Relaxed structures from a DFT study of Zn on Ga's site at the As core of the 30° Shockley partial in GaAs (F-43m)

They can include metastable forms and reference structures, such as a clean host or a free molecule. Learned potentials proposed many of the starting structures, and made any amorphous part.

The defect in the dipole's cell (As288Ga287Zn, charge -3), relaxed in r2SCAN:
576
Lattice="21.4436 -19.6645 0.9696 20.3312 19.6645 -0.8532 0 0 16.0337" pbc="T T T"
As 12.491 9.402 -0.361
Ga 28.728 10.237 -0.283
As 17.188 6.122 -0.189
As 24.151 6.125 -0.153
Ga 19.505 6.935 -0.153
Ga 26.456 6.944 -0.204
As 19.486 9.391 -0.163
As 26.429 9.393 -0.206
Ga 14.823 10.211 -0.235
Ga 21.802 10.208 -0.155
As 14.851 12.674 -0.205
Ga 24.213 3.673 -0.101
As 21.806 12.661 -0.116
Ga 17.182 13.485 -0.13
Ga 24.12 13.483 -0.141
As 24.141 15.933 -0.059
Ga 15.173 0.376 0.046
As 17.241 15.941 -0.043
Ga 19.572 16.775 -0.013
As 12.94 -0.478 0.095
Ga 26.857 -2.858 0.236
Ga 12.998 -2.904 0.285
As 29.294 -6.935 0.404
As 31.64 -3.582 0.395
Ga 10.738 -6.29 0.458
Ga 31.622 -6.066 0.495
As 10.764 -3.892 0.473
As 8.398 -7.001 0.604
Ga 6.114 -2.895 0.746
Ga 33.997 -2.804 0.862
As 6.138 -0.436 0.959
Ga 3.906 0.426 1.002
As 41.187 -0.425 1.105
Ga 38.911 0.413 1.163
As 4.225 2.874 1.227
As 34.158 -0.361 1.281
Ga 6.606 3.648 1.315
As 6.644 6.12 1.394
Ga 34.488 3.752 1.508
As 34.527 6.192 1.537
Ga 8.989 6.918 1.563
Ga 11.326 10.249 1.617
As 11.423 2.776 1.675
As 32.187 2.999 1.676
As 13.684 6.114 1.715
Ga 29.908 7.002 1.673
As 29.896 9.435 1.695
As 9.577 -0.642 1.832
Ga 13.731 3.645 1.783
As 27.621 6.137 1.791
Ga 16.006 6.934 1.8
As 15.996 9.396 1.783
As 22.963 9.391 1.845
Ga 18.32 10.209 1.838
Ga 25.274 10.211 1.808
As 25.27 12.657 1.843
As 18.433 2.853 1.898
As 25.379 2.857 1.909
Ga 20.738 3.67 1.913
Ga 27.675 3.683 1.85
As 20.68 6.123 1.858
Ga 22.99 6.94 1.852
As 18.335 12.666 1.877
Ga 20.656 13.486 1.898
As 23.218 -0.42 2.046
As 30.039 -0.405 1.954
Ga 18.601 0.402 2.049
Ga 25.515 0.404 2.008
As 20.698 15.94 1.983
Ga 23.016 16.775 1.968
As 16.33 -0.426 2.071
Ga 11.794 0.343 2.056
As 18.724 -16.788 2.214
Ga 21.042 -15.96 2.186
As 21.044 -3.687 2.186
Ga 16.42 -2.876 2.199
Ga 23.353 -2.872 2.19
As 21.108 -13.503 2.257
Ga 16.501 -12.667 2.313
Ga 23.434 -12.69 2.273
As 16.505 -10.22 2.333
As 23.453 -10.231 2.295
Ga 18.814 -9.406 2.291
Ga 25.781 -9.423 2.346
As 18.792 -6.955 2.27
As 25.769 -6.962 2.311
Ga 14.174 -6.169 2.336
Ga 21.102 -6.14 2.256
As 14.142 -3.729 2.282
As 28.049 -3.678 2.285
Ga 30.369 -2.819 2.321
Ga 11.891 -9.462 2.447
Ga 28.093 -6.136 2.381
Ga 9.588 -3.028 2.433
Ga 32.166 0.659 2.377
As 30.448 -10.262 2.488
As 11.889 -7.04 2.455
As 32.79 -6.934 2.536
Ga 7.246 -6.182 2.629
As 7.26 -3.748 2.7
Ga 35.131 -6.151 2.758
As 35.185 -3.691 2.846
Ga 37.541 -2.89 2.942
Ga 7.5 0.333 2.913
As 2.772 -0.426 2.98
Ga 0.511 0.418 3.037
As 37.778 -0.436 3.155
Ga 35.5 0.368 3.25
As 7.814 2.784 3.309
As 35.613 2.858 3.464
Ga 10.195 3.553 3.623
As 10.166 6.055 3.593
Ga 33.381 7 3.565
As 12.493 9.401 3.647
Ga 31.082 3.855 3.692
As 31.05 6.268 3.682
Ga 12.489 6.919 3.694
Ga 28.739 10.237 3.721
As 14.937 2.845 3.832
As 28.839 2.866 3.842
As 17.191 6.125 3.82
Ga 26.463 6.955 3.802
As 19.489 9.393 3.844
As 26.435 9.403 3.801
Ga 14.823 10.216 3.775
As 14.844 12.682 3.806
As 21.913 2.853 3.93
Ga 17.247 3.667 3.883
Ga 24.213 3.673 3.907
As 24.158 6.127 3.855
Ga 19.508 6.938 3.855
Ga 21.806 10.212 3.853
As 21.815 12.666 3.889
Ga 17.176 13.487 3.885
Ga 24.13 13.493 3.863
As 24.17 15.942 3.936
Ga 15.129 0.391 4.037
Ga 22.055 0.401 4.043
Ga 28.91 0.385 3.979
As 17.229 15.944 3.979
Ga 19.56 16.775 4.005
As 12.86 -0.442 4.127
As 19.766 -0.417 4.065
As 26.626 -0.419 4.056
As 22.181 -16.785 4.184
Ga 17.577 -15.963 4.237
Ga 24.523 -15.963 4.206
As 17.58 -3.691 4.213
As 24.531 -3.693 4.22
Ga 19.876 -2.869 4.182
As 17.641 -13.505 4.301
As 24.589 -13.504 4.28
Ga 19.954 -12.686 4.27
As 19.968 -10.229 4.294
Ga 22.286 -9.414 4.295
As 15.331 -6.966 4.339
As 22.268 -6.959 4.271
Ga 17.631 -6.14 4.276
Ga 24.588 -6.148 4.298
Ga 12.96 -2.896 4.261
Ga 26.846 -2.864 4.253
Ga 26.934 -12.714 4.36
As 13.05 -10.233 4.442
As 26.956 -10.241 4.364
Ga 15.352 -9.408 4.351
As 29.297 -6.936 4.411
Ga 10.721 -6.2 4.447
As 31.655 -3.582 4.4
Ga 29.288 -9.415 4.466
Ga 31.626 -6.068 4.501
As 10.698 -3.776 4.457
As 8.403 -6.99 4.608
Ga 6.15 -2.868 4.74
Ga 34.035 -2.844 4.857
As 6.272 -0.421 4.92
Ga 32.25 0.654 4.862
Ga 4.005 0.402 4.954
As 41.139 -0.425 5.146
Ga 38.858 0.412 5.213
As 4.246 2.861 5.223
As 34.37 -0.43 5.28
Ga 6.633 3.608 5.32
As 6.657 6.095 5.393
Ga 34.508 3.758 5.488
As 34.536 6.197 5.548
As 32.225 2.979 5.64
Ga 8.997 6.905 5.565
Ga 11.326 10.248 5.624
As 9.439 -0.581 5.694
As 11.419 2.776 5.707
As 13.685 6.116 5.727
Ga 29.903 7.02 5.713
As 29.893 9.454 5.718
Ga 13.724 3.647 5.803
Ga 27.667 3.692 5.829
As 27.618 6.147 5.801
Ga 16.007 6.936 5.809
As 15.999 9.397 5.789
Ga 18.324 10.209 5.846
Ga 25.276 10.218 5.816
As 25.274 12.664 5.85
As 30.238 -0.348 5.948
As 18.433 2.856 5.911
As 25.373 2.86 5.918
Ga 20.74 3.67 5.924
As 20.681 6.124 5.867
Ga 22.991 6.942 5.858
As 22.965 9.394 5.852
As 18.343 12.665 5.882
Ga 20.665 13.488 5.903
Ga 18.58 0.403 6.047
Ga 25.48 0.406 6.046
As 20.718 15.942 5.983
Ga 23.04 16.779 5.964
As 16.294 -0.418 6.065
As 23.195 -0.422 6.074
Ga 11.615 0.32 6.105
As 18.713 -16.788 6.227
Ga 21.035 -15.961 6.199
As 21.041 -3.688 6.203
Ga 16.4 -2.869 6.203
Ga 23.349 -2.873 6.204
As 21.106 -13.503 6.268
Ga 16.507 -12.664 6.321
Ga 23.431 -12.686 6.283
As 16.507 -10.218 6.347
As 23.455 -10.227 6.303
Ga 18.815 -9.404 6.303
As 18.79 -6.954 6.285
As 25.778 -6.954 6.317
Ga 14.159 -6.142 6.34
Ga 21.1 -6.14 6.269
As 14.112 -3.697 6.279
As 28.073 -3.658 6.289
Ga 30.398 -2.782 6.319
Ga 25.784 -9.417 6.352
As 11.866 -6.989 6.449
Ga 28.104 -6.121 6.386
As 30.451 -10.272 6.492
Ga 11.88 -9.422 6.454
As 32.787 -6.935 6.546
Ga 9.549 -2.861 6.465
Ga 7.248 -6.163 6.634
As 7.261 -3.733 6.708
Ga 35.127 -6.149 6.778
As 35.171 -3.689 6.881
As 2.838 -0.421 6.949
Ga 37.523 -2.879 6.964
Ga 7.622 0.315 7.015
Ga 0.567 0.415 7.021
As 37.696 -0.419 7.212
Ga 35.406 0.446 7.34
As 7.814 2.793 7.346
As 35.598 2.903 7.484
Ga 10.182 3.571 7.644
As 10.169 6.068 7.605
Ga 33.373 7.004 7.571
Ga 31.083 3.738 7.677
As 31.07 6.189 7.679
Ga 12.491 6.926 7.705
As 12.496 9.406 7.655
Ga 28.73 10.262 7.73
As 14.931 2.848 7.846
As 28.811 2.891 7.84
As 17.19 6.127 7.83
Ga 26.458 6.954 7.812
As 26.434 9.405 7.81
Ga 14.827 10.214 7.783
As 14.854 12.677 7.812
Ga 28.996 0.446 7.912
As 21.911 2.853 7.943
Ga 17.24 3.669 7.894
Ga 24.213 3.677 7.918
As 24.153 6.13 7.865
Ga 19.508 6.939 7.864
As 19.49 9.395 7.854
Ga 21.807 10.214 7.861
As 21.816 12.669 7.898
Ga 17.187 13.487 7.888
Ga 24.131 13.497 7.87
As 24.169 15.946 7.947
As 26.698 -0.407 8.033
Ga 15.104 0.392 8.046
As 17.25 15.943 7.976
Ga 19.584 16.775 8.006
As 12.833 -0.426 8.125
As 19.73 -0.416 8.077
Ga 22.024 0.4 8.059
As 22.196 -16.787 8.184
Ga 24.537 -15.967 8.2
As 17.558 -3.684 8.221
As 24.542 -3.686 8.226
Ga 19.859 -2.868 8.191
Ga 17.579 -15.959 8.252
As 17.642 -13.502 8.313
As 24.596 -13.507 8.281
Ga 19.956 -12.684 8.281
As 19.973 -10.228 8.303
Ga 22.29 -9.412 8.304
As 15.313 -6.955 8.344
As 22.275 -6.956 8.279
Ga 17.617 -6.134 8.285
Ga 24.594 -6.143 8.304
Ga 12.938 -2.873 8.279
Ga 26.858 -2.856 8.253
Ga 26.94 -12.716 8.352
As 26.958 -10.243 8.365
Ga 15.34 -9.401 8.357
As 29.294 -6.937 8.417
As 31.64 -3.584 8.411
As 13.031 -10.214 8.451
Ga 29.288 -9.415 8.467
Ga 10.708 -6.156 8.457
Ga 31.622 -6.068 8.511
As 10.671 -3.733 8.461
As 8.399 -6.972 8.615
Ga 6.149 -2.868 8.75
Ga 33.997 -2.806 8.88
As 6.266 -0.414 8.947
Ga 4.002 0.411 8.965
As 41.206 -0.426 9.137
Ga 38.925 0.411 9.19
As 4.245 2.87 9.23
As 34.157 -0.363 9.301
Ga 6.622 3.646 9.321
As 6.652 6.122 9.401
Ga 34.488 3.752 9.525
As 34.529 6.193 9.553
Ga 8.994 6.925 9.57
Ga 11.329 10.253 9.632
As 11.41 2.782 9.719
As 32.188 3 9.692
As 13.683 6.12 9.737
Ga 29.909 7.016 9.689
As 29.892 9.453 9.71
As 9.441 -0.552 9.799
Ga 13.712 3.65 9.816
As 27.623 6.145 9.807
Ga 16.005 6.937 9.82
As 15.999 9.399 9.8
Ga 25.273 10.217 9.824
As 18.423 2.854 9.922
As 25.38 2.86 9.926
Ga 20.732 3.668 9.933
Ga 27.676 3.689 9.866
As 20.677 6.123 9.877
Ga 22.988 6.941 9.87
As 22.964 9.393 9.861
Ga 18.323 10.213 9.855
As 18.343 12.671 9.893
As 25.271 12.664 9.858
Ga 20.666 13.492 9.913
As 30.04 -0.405 9.97
Ga 25.516 0.406 10.024
As 20.721 15.947 9.999
Ga 23.046 16.782 9.978
As 16.25 -0.412 10.092
As 23.219 -0.42 10.062
Ga 11.633 0.325 10.14
Ga 18.544 0.401 10.064
As 18.731 -16.789 10.231
Ga 21.049 -15.963 10.201
As 21.043 -3.687 10.203
Ga 16.379 -2.862 10.216
Ga 23.352 -2.872 10.207
As 21.113 -13.506 10.274
Ga 16.502 -12.665 10.33
Ga 23.438 -12.691 10.288
As 16.505 -10.217 10.348
As 23.456 -10.232 10.311
Ga 18.815 -9.404 10.307
As 18.791 -6.953 10.286
As 25.771 -6.963 10.325
Ga 21.101 -6.139 10.273
As 14.088 -3.689 10.295
As 28.051 -3.679 10.3
Ga 30.37 -2.819 10.337
Ga 25.784 -9.424 10.356
Ga 14.145 -6.13 10.351
Ga 28.095 -6.137 10.395
Ga 32.165 0.66 10.394
As 30.451 -10.257 10.498
Ga 11.867 -9.386 10.467
As 11.839 -6.94 10.477
Ga 9.536 -2.842 10.49
As 32.792 -6.932 10.552
Ga 7.245 -6.169 10.644
As 7.263 -3.741 10.714
Ga 35.134 -6.149 10.775
As 35.188 -3.69 10.862
Ga 37.546 -2.89 10.959
As 2.866 -0.418 10.983
Ga 7.585 0.379 10.984
Ga 0.578 0.413 11.052
As 37.78 -0.437 11.173
Ga 35.501 0.367 11.267
As 7.796 2.835 11.345
As 35.616 2.856 11.478
As 10.162 6.085 11.607
Ga 33.377 7.011 11.569
Ga 10.178 3.595 11.653
Ga 31.082 3.857 11.706
As 31.05 6.271 11.695
Ga 12.488 6.929 11.714
As 12.495 9.409 11.664
Ga 28.74 10.244 11.739
As 17.185 6.121 11.84
Ga 26.463 6.958 11.818
As 26.435 9.407 11.817
Ga 14.825 10.221 11.792
As 14.848 12.686 11.823
As 14.915 2.841 11.857
As 21.912 2.853 11.947
As 28.84 2.867 11.857
Ga 17.227 3.661 11.906
Ga 24.212 3.673 11.924
As 24.158 6.128 11.871
Ga 19.502 6.935 11.873
As 19.488 9.393 11.861
Ga 21.805 10.213 11.87
As 21.818 12.668 11.907
Ga 17.181 13.49 11.9
Ga 24.134 13.494 11.881
Ga 28.911 0.386 11.994
As 17.237 15.946 11.995
As 24.177 15.948 11.962
Ga 19.57 16.776 12.016
As 19.751 -0.418 12.065
As 26.628 -0.42 12.07
Ga 15.025 0.379 12.078
Ga 22.044 0.4 12.051
As 22.195 -16.787 12.196
Ga 24.535 -15.968 12.208
As 17.566 -3.686 12.217
As 24.533 -3.695 12.234
Ga 19.865 -2.869 12.192
As 12.737 -0.415 12.21
Ga 17.581 -15.965 12.251
As 17.644 -13.506 12.315
As 24.596 -13.507 12.293
Ga 19.958 -12.687 12.285
As 19.971 -10.23 12.308
Ga 22.289 -9.415 12.31
As 15.321 -6.955 12.34
As 22.27 -6.96 12.286
Ga 17.624 -6.134 12.286
Ga 24.59 -6.15 12.313
Ga 26.847 -2.865 12.268
Ga 12.929 -2.839 12.299
Ga 26.936 -12.702 12.362
As 13.043 -10.218 12.436
As 26.957 -10.233 12.376
Ga 15.348 -9.399 12.36
As 29.298 -6.934 12.427
As 31.656 -3.581 12.416
Ga 29.29 -9.412 12.479
Ga 10.678 -6.1 12.503
Ga 31.628 -6.066 12.518
As 10.631 -3.644 12.533
As 8.393 -6.982 12.628
Ga 6.17 -2.897 12.762
Ga 34.036 -2.844 12.872
As 6.353 -0.438 12.947
Ga 32.248 0.656 12.876
Ga 4.064 0.412 12.995
As 41.163 -0.423 13.148
Ga 38.874 0.413 13.221
As 4.248 2.873 13.241
As 34.367 -0.429 13.295
Ga 6.61 3.67 13.326
As 6.65 6.137 13.411
Ga 34.509 3.757 13.497
As 34.536 6.196 13.549
Ga 8.996 6.924 13.581
Ga 11.328 10.254 13.642
As 11.36 2.758 13.702
As 32.225 2.98 13.654
As 13.674 6.107 13.745
Ga 29.903 7.016 13.728
As 29.892 9.448 13.733
Ga 13.666 3.63 13.812
Ga 27.667 3.69 13.844
As 27.617 6.144 13.816
Ga 15.997 6.93 13.827
As 15.996 9.393 13.806
Ga 25.27 10.206 13.835
As 18.43 2.851 13.925
As 25.373 2.858 13.933
Ga 20.736 3.666 13.94
As 20.678 6.121 13.883
Ga 22.988 6.937 13.875
As 22.96 9.388 13.87
Ga 18.32 10.207 13.862
As 18.342 12.664 13.899
As 25.261 12.651 13.874
Ga 20.663 13.487 13.92
As 30.238 -0.348 13.964
As 20.714 15.942 14.002
Ga 23.036 16.78 13.985
As 16.296 -0.422 14.064
As 23.194 -0.424 14.08
Ga 18.577 0.398 14.051
Ga 25.48 0.404 14.058
As 18.719 -16.787 14.242
Ga 21.042 -15.962 14.211
As 21.04 -3.689 14.21
Ga 16.398 -2.871 14.215
Ga 23.348 -2.875 14.216
As 21.109 -13.504 14.283
Ga 16.508 -12.664 14.332
Ga 23.435 -12.687 14.296
As 23.456 -10.228 14.319
Ga 18.816 -9.404 14.314
As 18.79 -6.954 14.292
As 25.778 -6.954 14.334
Ga 21.1 -6.141 14.281
As 14.112 -3.705 14.283
As 28.073 -3.659 14.305
Ga 30.398 -2.782 14.336
Zn 11.603 0.364 14.255
As 16.507 -10.218 14.353
Ga 25.785 -9.417 14.368
As 11.87 -7.001 14.442
Ga 14.162 -6.146 14.351
Ga 28.105 -6.122 14.403
As 30.451 -10.258 14.511
Ga 11.881 -9.432 14.452
As 32.788 -6.931 14.563
Ga 7.235 -6.198 14.659
Ga 9.525 -2.958 14.663
Ga 35.128 -6.147 14.794
As 7.231 -3.77 14.752
As 35.171 -3.687 14.897
Ga 37.523 -2.877 14.976
As 2.848 -0.418 14.966
Ga 0.57 0.416 15.031
Ga 7.35 0.378 15.06
As 37.696 -0.416 15.216
As 9.534 -0.593 15.332
Ga 35.405 0.449 15.349
As 7.757 2.824 15.346
As 35.596 2.907 15.497
Ga 10.162 3.576 15.624
As 10.151 6.071 15.628
Ga 33.378 6.988 15.576
Ga 31.082 3.734 15.693
As 31.07 6.183 15.694
Ga 12.482 6.92 15.719
As 14.928 2.83 15.846
Ga 28.994 0.443 15.929
As 28.81 2.888 15.856
Ga 17.233 3.663 15.905
As 26.695 -0.409 16.048
As 21.913 2.851 15.956
As 19.744 -0.419 16.08
Ga 22.033 0.397 16.069
As 22.191 -16.786 16.203
Ga 24.53 -15.966 16.22
As 17.571 -3.692 16.226
As 24.54 -3.687 16.241
Ga 19.867 -2.871 16.202
Ga 17.579 -15.957 16.266
As 17.64 -13.5 16.326
As 24.593 -13.506 16.3
Ga 19.955 -12.684 16.294
As 19.972 -10.227 16.317
Ga 22.29 -9.412 16.319
As 15.323 -6.968 16.35
As 22.273 -6.956 16.294
Ga 17.625 -6.141 16.296
Ga 24.593 -6.144 16.321
Ga 26.934 -12.706 16.378
As 13.04 -10.237 16.446
As 26.955 -10.236 16.388
Ga 15.345 -9.413 16.368
Ga 29.287 -9.413 16.49
